Relaxed point defects in Rb26Si6O25 (P-1)

Each is one defect in a periodic cell, named by the atoms that it adds and removes. Nearby atoms may have rearranged, and its site needn't be the most stable one. Unless it was free, the lattice is the bulk crystal's, which may come from another functional.

One interstitial O atom (O26Rb26Si6), relaxed in r2SCAN with the lattice free:
58
Lattice="6.4768 -0.0156 -0.0553 1.4265 14.2622 -0.1851 16.2428 20.7863 12.8427" pbc="T T T"
Rb 2.997 11.551 -0.052
O 2.378 5.865 0.13
O 7.376 3.652 0.5
Rb 8.051 8.39 0.952
Si 8.18 4.894 1.242
Rb 3.611 15.815 1.427
Rb 4.54 6.764 1.722
Rb 5.545 10.271 1.989
O 7.062 5.763 2.098
Rb 7.406 13.276 2.121
O 9.349 4.328 2.268
O 9.301 11.281 2.558
Rb 6.877 17.723 2.587
O 10.078 8.795 3.29
O 8.435 15.403 3.542
Si 9.22 10.135 3.736
O 7.653 9.695 4.024
Rb 8.32 6.901 4.148
Rb 10.303 13.337 4.164
Rb 9.583 17.835 4.559
O 12.814 14.187 4.678
Si 7.571 15.276 4.947
O 9.887 10.747 5.127
Rb 11.941 8.885 5.35
O 13.442 16.755 5.27
Rb 12.741 19.354 5.707
Rb 13.892 11.92 5.837
O 8.565 14.756 6.172
O 15.325 20.187 6.342
Rb 11.232 15.654 6.591
Rb 10.145 23.19 6.774
O 10.538 18.217 7.163
Rb 12.152 26.082 7.391
Si 16.45 19.718 7.463
O 11.24 20.793 7.537
O 14.226 24.297 7.588
Rb 14.327 17.27 7.94
Rb 13.775 21.641 8.419
Rb 15.85 28.14 8.561
O 16.464 25.315 8.731
O 15.712 19.664 8.94
Si 14.889 24.887 8.991
O 14.046 26.242 9.441
Rb 17.151 17.436 9.878
Rb 17.13 21.671 10.114
O 14.785 23.72 10.152
O 21.175 30.925 10.381
O 16.951 29.445 10.646
Rb 18.637 24.754 10.89
Rb 19.478 28.37 10.913
Rb 20.707 19.388 11.215
Si 22.294 30.297 11.434
Rb 15.955 26.696 11.74
O 18.444 20.629 12.266
O 23.067 31.5 12.269
Rb 21.644 22.868 12.524
O 21.556 29.309 12.541
O 17.003 20.739 12.712
